Relaxed surfaces of MoV2O8 (Pmn21)

Miller indices refer to the conventional cell with roughly a = 3.6 Å, b = 4.0 Å, c = 20.2 Å. A slab's termination, or an adsorbate's site, needn't be the most stable one. Unless it was free, the lattice is the bulk crystal's, which may come from another functional.

A (010) slab with H added as an adsorbate (1 H, 8 Mo, 64 O and 16 V atoms, net moment 1 μB), relaxed in r2SCAN+U with the first 32 atoms held:
89
Lattice="7.1182 0 0 0 19.7832 0 0 0 23.0166" pbc="T T F"
O 1.808 8.761 5.851
O 5.359 8.761 5.851
O 1.734 4.707 6.044
O 5.294 4.704 6.045
O 1.803 1.172 6.158
O 5.36 1.175 6.159
Mo 1.809 8.598 7.51
Mo 5.366 8.598 7.509
V 1.731 4.77 7.603
V 5.29 4.77 7.604
V 1.808 1.271 7.719
V 5.367 1.272 7.72
O 1.81 6.885 7.779
O 5.372 6.885 7.778
O 0.027 9.105 8.016
O 3.586 9.101 8.023
O 1.812 2.923 8.073
O 5.37 2.924 8.076
O 0.031 4.939 8.057
O 3.589 4.94 8.056
O 1.807 10.726 8.086
O 5.364 10.726 8.086
O 1.794 14.819 8.071
O 5.352 14.819 8.07
O 0.026 0.66 8.161
O 3.584 0.66 8.162
O 0.028 12.845 8.227
O 3.588 12.844 8.235
O 0.027 16.767 8.235
O 3.586 16.768 8.235
O 1.804 18.824 8.17
O 5.363 18.825 8.168
V 0.027 11.185 8.605
V 3.586 11.179 8.606
V 3.459 14.703 8.589
V 7.027 14.702 8.566
Mo 0.023 18.443 8.731
Mo 3.583 18.448 8.722
O 1.773 8.531 10.099
O 5.335 8.525 10.097
O 7.063 14.762 10.13
O 3.571 11.039 10.186
O 0.015 11.072 10.185
O 3.439 14.786 10.165
O 1.768 1.159 10.326
O 5.332 1.163 10.323
O 1.874 4.89 10.358
O 5.431 4.89 10.359
O 0.011 18.401 10.417
O 3.566 18.44 10.411
Mo 5.313 8.549 11.786
Mo 1.762 8.551 11.789
V 1.756 1.293 11.907
V 5.316 1.295 11.903
V 1.876 4.812 11.925
V 5.433 4.811 11.925
O 1.775 2.956 12.273
O 5.289 2.958 12.273
O 1.741 6.874 12.275
O 5.325 6.873 12.277
O 3.536 8.917 12.345
O 5.457 14.824 12.307
O 3.536 0.819 12.426
O 7.095 0.873 12.429
O 3.546 4.941 12.435
O 7.106 4.915 12.434
O 7.095 8.933 12.357
O 1.75 10.543 12.374
O 5.319 10.539 12.359
O 3.52 12.837 12.355
O 1.746 19.008 12.52
O 5.326 19.009 12.499
O 7.054 12.745 12.588
O 1.58 14.795 12.578
O 3.517 16.767 12.602
V 3.534 11.21 12.765
V 3.527 14.741 12.803
V 7.089 11.069 12.874
V 7.021 14.565 12.938
O 7.069 16.84 12.929
Mo 3.539 18.478 12.961
Mo 7.092 18.55 13.102
O 3.551 11.171 14.333
O 7.078 10.916 14.431
O 3.741 14.664 14.362
O 3.556 18.546 14.626
O 6.778 14.564 14.66
O 7.081 18.811 14.753
H 5.835 14.549 14.913

A (010) slab with H added as an adsorbate (1 H, 8 Mo, 64 O and 16 V atoms, net moment 1 μB), relaxed in r2SCAN+U with the first 32 atoms held:
89
Lattice="7.1182 0 0 0 19.7832 0 0 0 23.0166" pbc="T T F"
O 1.808 8.761 5.851
O 5.359 8.761 5.851
O 1.734 4.707 6.044
O 5.294 4.704 6.045
O 1.803 1.172 6.158
O 5.36 1.175 6.159
Mo 1.809 8.598 7.51
Mo 5.366 8.598 7.509
V 1.731 4.77 7.603
V 5.29 4.77 7.604
V 1.808 1.271 7.719
V 5.367 1.272 7.72
O 1.81 6.885 7.779
O 5.372 6.885 7.778
O 0.027 9.105 8.016
O 3.586 9.101 8.023
O 1.812 2.923 8.073
O 5.37 2.924 8.076
O 0.031 4.939 8.057
O 3.589 4.94 8.056
O 1.807 10.726 8.086
O 5.364 10.726 8.086
O 1.794 14.819 8.071
O 5.352 14.819 8.07
O 0.026 0.66 8.161
O 3.584 0.66 8.162
O 0.028 12.845 8.227
O 3.588 12.844 8.235
O 0.027 16.767 8.235
O 3.586 16.768 8.235
O 1.804 18.824 8.17
O 5.363 18.825 8.168
V 0.027 11.194 8.609
V 3.589 11.18 8.601
V 3.463 14.7 8.581
V 7.023 14.732 8.575
Mo 0.024 18.45 8.726
Mo 3.583 18.446 8.728
O 1.856 8.506 10.052
O 5.269 8.503 10.083
O 3.463 14.779 10.147
O 7.02 14.802 10.141
O 0.009 11.069 10.213
O 3.587 11.06 10.178
O 1.774 1.16 10.321
O 5.339 1.153 10.317
O 1.887 4.858 10.335
O 5.448 4.89 10.342
O 0.011 18.42 10.413
O 3.571 18.417 10.415
Mo 1.788 8.524 11.742
Mo 5.313 8.531 11.774
V 1.767 1.291 11.903
V 5.321 1.293 11.899
V 1.889 4.809 11.903
V 5.45 4.818 11.909
O 1.732 6.842 12.228
O 7.116 8.934 12.191
O 1.824 10.536 12.247
O 1.771 2.946 12.278
O 5.312 2.95 12.262
O 5.358 6.851 12.274
O 5.275 10.516 12.316
O 7.077 12.889 12.319
O 3.546 0.833 12.422
O 7.103 0.836 12.429
O 0.001 4.892 12.417
O 3.558 4.925 12.412
O 3.539 8.84 12.393
O 3.53 12.823 12.411
O 1.724 14.865 12.426
O 5.274 14.878 12.431
V 0.005 11.231 12.459
O 1.764 19.004 12.507
O 5.327 19 12.504
V 3.545 11.158 12.764
O 3.523 16.793 12.75
O 7.088 16.8 12.757
V 3.411 14.653 12.883
V 6.97 14.725 12.87
Mo 3.547 18.502 13.02
Mo 7.105 18.517 13.027
O 7.101 10.955 14.231
O 3.462 11.065 14.33
O 3.408 14.574 14.443
O 6.977 14.576 14.425
H 0.795 11.142 14.723
O 3.548 18.668 14.68
O 7.103 18.683 14.685

A (010) slab with H added as an adsorbate (1 H, 8 Mo, 64 O and 16 V atoms, net moment 1 μB), relaxed in r2SCAN+U with the first 32 atoms held:
89
Lattice="7.1182 0 0 0 19.7832 0 0 0 23.0166" pbc="T T F"
O 1.808 8.761 5.851
O 5.359 8.761 5.851
O 1.734 4.707 6.044
O 5.294 4.704 6.045
O 1.803 1.172 6.158
O 5.36 1.175 6.159
Mo 1.809 8.598 7.51
Mo 5.366 8.598 7.509
V 1.731 4.77 7.603
V 5.29 4.77 7.604
V 1.808 1.271 7.719
V 5.367 1.272 7.72
O 1.81 6.885 7.779
O 5.372 6.885 7.778
O 0.027 9.105 8.016
O 3.586 9.101 8.023
O 1.812 2.923 8.073
O 5.37 2.924 8.076
O 0.031 4.939 8.057
O 3.589 4.94 8.056
O 1.807 10.726 8.086
O 5.364 10.726 8.086
O 1.794 14.819 8.071
O 5.352 14.819 8.07
O 0.026 0.66 8.161
O 3.584 0.66 8.162
O 0.028 12.845 8.227
O 3.588 12.844 8.235
O 0.027 16.767 8.235
O 3.586 16.768 8.235
O 1.804 18.824 8.17
O 5.363 18.825 8.168
V 0.026 11.198 8.602
V 3.586 11.198 8.608
V 0.018 14.741 8.569
V 3.581 14.742 8.569
Mo 0.025 18.448 8.725
Mo 3.585 18.448 8.725
O 1.792 8.493 10.094
O 5.357 8.491 10.094
O 0.024 11.057 10.194
O 3.579 11.057 10.202
O 0.03 14.806 10.163
O 3.559 14.811 10.163
O 1.793 1.189 10.34
O 5.354 1.188 10.344
O 1.89 4.875 10.397
O 5.449 4.871 10.399
O 0.019 18.42 10.421
O 3.579 18.42 10.421
H 1.789 14.875 11.187
Mo 1.787 8.547 11.778
Mo 5.347 8.547 11.777
V 1.786 1.293 11.92
V 5.346 1.291 11.924
V 1.893 4.807 11.962
V 5.452 4.805 11.964
O 1.792 14.856 12.161
O 1.783 2.947 12.316
O 5.347 2.945 12.323
O 1.789 6.88 12.294
O 5.343 6.879 12.295
O 0.009 8.947 12.336
O 3.568 8.95 12.331
O 1.789 10.569 12.297
O 5.351 10.568 12.293
O 0.007 12.848 12.339
O 3.577 12.851 12.337
O 0.012 0.814 12.436
O 3.566 0.815 12.437
O 1.79 18.963 12.45
O 0.017 4.928 12.47
O 3.575 4.923 12.47
O 5.352 14.818 12.46
O 5.349 18.977 12.461
O 0.003 16.739 12.626
O 3.578 16.742 12.632
V 0.009 11.175 12.697
V 3.57 11.176 12.689
V 3.621 14.656 12.79
V 7.082 14.656 12.791
Mo 0.011 18.456 12.93
Mo 3.57 18.458 12.934
O 0.004 11.11 14.261
O 3.575 11.109 14.252
O 0.14 14.608 14.337
O 3.446 14.607 14.337
O 0.018 18.569 14.594
O 3.563 18.576 14.597

A (010) slab with H added as an adsorbate (1 H, 8 Mo, 64 O and 16 V atoms, net moment 1 μB), relaxed in r2SCAN+U with the first 32 atoms held:
89
Lattice="7.1182 0 0 0 19.7832 0 0 0 23.0166" pbc="T T F"
O 1.808 8.761 5.851
O 5.359 8.761 5.851
O 1.734 4.707 6.044
O 5.294 4.704 6.045
O 1.803 1.172 6.158
O 5.36 1.175 6.159
Mo 1.809 8.598 7.51
Mo 5.366 8.598 7.509
V 1.731 4.77 7.603
V 5.29 4.77 7.604
V 1.808 1.271 7.719
V 5.367 1.272 7.72
O 1.81 6.885 7.779
O 5.372 6.885 7.778
O 0.027 9.105 8.016
O 3.586 9.101 8.023
O 1.812 2.923 8.073
O 5.37 2.924 8.076
O 0.031 4.939 8.057
O 3.589 4.94 8.056
O 1.807 10.726 8.086
O 5.364 10.726 8.086
O 1.794 14.819 8.071
O 5.352 14.819 8.07
O 0.026 0.66 8.161
O 3.584 0.66 8.162
O 0.028 12.845 8.227
O 3.588 12.844 8.235
O 0.027 16.767 8.235
O 3.586 16.768 8.235
O 1.804 18.824 8.17
O 5.363 18.825 8.168
V 0.027 11.184 8.602
V 3.588 11.182 8.605
V 3.465 14.703 8.58
V 7.024 14.707 8.578
Mo 0.024 18.445 8.726
Mo 3.584 18.445 8.726
O 1.784 8.513 10.054
O 5.327 8.539 10.142
O 3.464 14.781 10.147
O 7.023 14.781 10.144
O 0.014 11.05 10.183
O 3.577 11.049 10.186
O 1.777 1.144 10.315
O 5.339 1.163 10.323
O 1.895 4.947 10.38
O 5.469 4.863 10.366
O 0.01 18.417 10.414
O 3.574 18.417 10.415
Mo 1.762 8.686 11.724
Mo 5.319 8.535 11.834
V 1.768 1.282 11.895
V 5.324 1.286 11.905
V 1.91 4.806 11.942
V 5.453 4.803 11.933
O 1.788 2.948 12.254
O 5.307 2.941 12.288
O 5.387 6.831 12.28
O 1.784 10.589 12.296
O 3.544 0.824 12.419
O 7.11 0.837 12.423
O 3.575 4.938 12.435
O 3.57 8.864 12.423
O 7.076 8.945 12.415
O 5.315 10.571 12.367
O 3.546 12.833 12.434
O 7.069 12.825 12.411
O 1.726 14.834 12.448
O 5.285 14.85 12.449
O 0.004 4.866 12.473
O 1.586 6.824 12.493
O 1.772 18.993 12.49
O 5.333 18.995 12.498
O 3.529 16.78 12.73
O 7.095 16.78 12.738
H 0.675 6.713 12.815
V 3.564 11.183 12.797
V 7.092 11.174 12.776
V 3.421 14.673 12.904
V 6.979 14.665 12.898
Mo 3.552 18.491 13.004
Mo 7.113 18.491 13.007
O 0.014 11.096 14.337
O 3.519 11.09 14.358
O 3.421 14.61 14.464
O 6.982 14.588 14.457
O 3.548 18.651 14.663
O 7.116 18.656 14.666

A (010) slab with H added as an adsorbate (1 H, 8 Mo, 64 O and 16 V atoms, net moment 1 μB), relaxed in r2SCAN+U with the first 32 atoms held:
89
Lattice="7.1182 0 0 0 19.7832 0 0 0 23.0166" pbc="T T F"
O 1.808 8.761 5.851
O 5.359 8.761 5.851
O 1.734 4.707 6.044
O 5.294 4.704 6.045
O 1.803 1.172 6.158
O 5.36 1.175 6.159
Mo 1.809 8.598 7.51
Mo 5.366 8.598 7.509
V 1.731 4.77 7.603
V 5.29 4.77 7.604
V 1.808 1.271 7.719
V 5.367 1.272 7.72
O 1.81 6.885 7.779
O 5.372 6.885 7.778
O 0.027 9.105 8.016
O 3.586 9.101 8.023
O 1.812 2.923 8.073
O 5.37 2.924 8.076
O 0.031 4.939 8.057
O 3.589 4.94 8.056
O 1.807 10.726 8.086
O 5.364 10.726 8.086
O 1.794 14.819 8.071
O 5.352 14.819 8.07
O 0.026 0.66 8.161
O 3.584 0.66 8.162
O 0.028 12.845 8.227
O 3.588 12.844 8.235
O 0.027 16.767 8.235
O 3.586 16.768 8.235
O 1.804 18.824 8.17
O 5.363 18.825 8.168
V 0.029 11.186 8.602
V 3.588 11.185 8.606
V 3.464 14.711 8.58
V 7.022 14.709 8.578
Mo 0.024 18.446 8.726
Mo 3.584 18.447 8.727
O 1.796 8.522 10.099
O 5.349 8.513 10.109
O 3.463 14.786 10.146
O 7.022 14.78 10.144
O 0.019 11.056 10.185
O 3.581 11.054 10.189
O 1.787 1.143 10.302
O 5.341 1.162 10.305
O 5.417 4.954 10.337
O 1.811 4.899 10.355
O 0.01 18.417 10.414
O 3.577 18.417 10.415
Mo 1.788 8.566 11.787
Mo 5.345 8.569 11.794
V 1.771 1.282 11.883
V 5.34 1.315 11.888
V 1.879 4.793 11.921
V 5.326 4.875 11.901
O 1.727 2.953 12.238
O 5.375 2.968 12.234
O 1.774 6.882 12.293
O 5.349 6.88 12.318
O 1.786 10.565 12.333
O 5.341 10.56 12.337
O 0.005 0.832 12.414
O 3.545 0.86 12.424
O 3.528 4.886 12.412
O 0.009 8.936 12.355
O 3.562 8.924 12.355
O 3.538 12.838 12.424
O 7.097 12.834 12.423
O 1.732 14.849 12.448
O 5.291 14.846 12.448
O 1.778 18.994 12.479
O 5.334 19.007 12.499
O 0.057 4.999 12.717
O 3.541 16.794 12.747
O 7.094 16.788 12.732
V 0.005 11.185 12.771
V 3.561 11.189 12.771
V 3.424 14.691 12.904
V 6.983 14.688 12.9
Mo 3.557 18.511 13.005
Mo 7.115 18.504 12.999
H 0.071 5.84 13.192
O 0.003 11.083 14.333
O 3.558 11.085 14.333
O 3.425 14.612 14.463
O 6.984 14.611 14.459
O 0.006 18.668 14.658
O 3.546 18.684 14.664

A (010) slab (8 Mo, 64 O and 16 V atoms), relaxed in r2SCAN+U with the first 32 atoms held:
88
Lattice="7.1182 0 0 0 19.7832 0 0 0 23.0166" pbc="T T F"
O 1.808 8.761 5.851
O 5.359 8.761 5.851
O 1.734 4.707 6.044
O 5.294 4.704 6.045
O 1.803 1.172 6.158
O 5.36 1.175 6.159
Mo 1.809 8.598 7.51
Mo 5.366 8.598 7.509
V 1.731 4.77 7.603
V 5.29 4.77 7.604
V 1.808 1.271 7.719
V 5.367 1.272 7.72
O 1.81 6.885 7.779
O 5.372 6.885 7.778
O 0.027 9.105 8.016
O 3.586 9.101 8.023
O 1.812 2.923 8.073
O 5.37 2.924 8.076
O 0.031 4.939 8.057
O 3.589 4.94 8.056
O 1.807 10.726 8.086
O 5.364 10.726 8.086
O 1.794 14.819 8.071
O 5.352 14.819 8.07
O 0.026 0.66 8.161
O 3.584 0.66 8.162
O 0.028 12.845 8.227
O 3.588 12.844 8.235
O 0.027 16.767 8.235
O 3.586 16.768 8.235
O 1.804 18.824 8.17
O 5.363 18.825 8.168
V 0.028 11.184 8.603
V 3.587 11.183 8.607
V 3.464 14.705 8.58
V 7.023 14.704 8.578
Mo 0.024 18.444 8.726
Mo 3.584 18.445 8.727
O 1.78 8.526 10.103
O 5.347 8.525 10.104
O 3.463 14.782 10.147
O 7.022 14.777 10.145
O 0.016 11.057 10.183
O 3.576 11.053 10.187
O 1.778 1.159 10.324
O 5.339 1.162 10.327
O 1.884 4.901 10.367
O 5.442 4.898 10.368
O 0.01 18.417 10.414
O 3.574 18.416 10.415
Mo 1.771 8.556 11.792
Mo 5.33 8.555 11.793
V 1.767 1.293 11.904
V 5.327 1.294 11.907
V 1.887 4.815 11.933
V 5.446 4.816 11.934
O 1.765 2.956 12.27
O 5.326 2.956 12.273
O 1.77 6.88 12.287
O 5.324 6.879 12.287
O 3.55 8.937 12.349
O 3.547 0.837 12.426
O 7.108 0.836 12.427
O 0 4.93 12.443
O 3.559 4.928 12.444
O 7.109 8.933 12.355
O 1.769 10.555 12.351
O 5.33 10.554 12.353
O 3.527 12.82 12.428
O 7.087 12.82 12.433
O 1.726 14.836 12.451
O 5.285 14.835 12.451
O 1.77 18.993 12.489
O 5.328 18.997 12.501
O 3.532 16.78 12.74
O 7.089 16.779 12.736
V 3.549 11.17 12.789
V 7.109 11.17 12.792
V 3.423 14.666 12.903
V 6.982 14.666 12.904
Mo 3.549 18.492 13.008
Mo 7.11 18.492 13.007
O 3.546 11.078 14.35
O 7.107 11.076 14.354
O 3.425 14.595 14.462
O 6.984 14.599 14.464
O 3.542 18.659 14.666
O 7.116 18.655 14.665
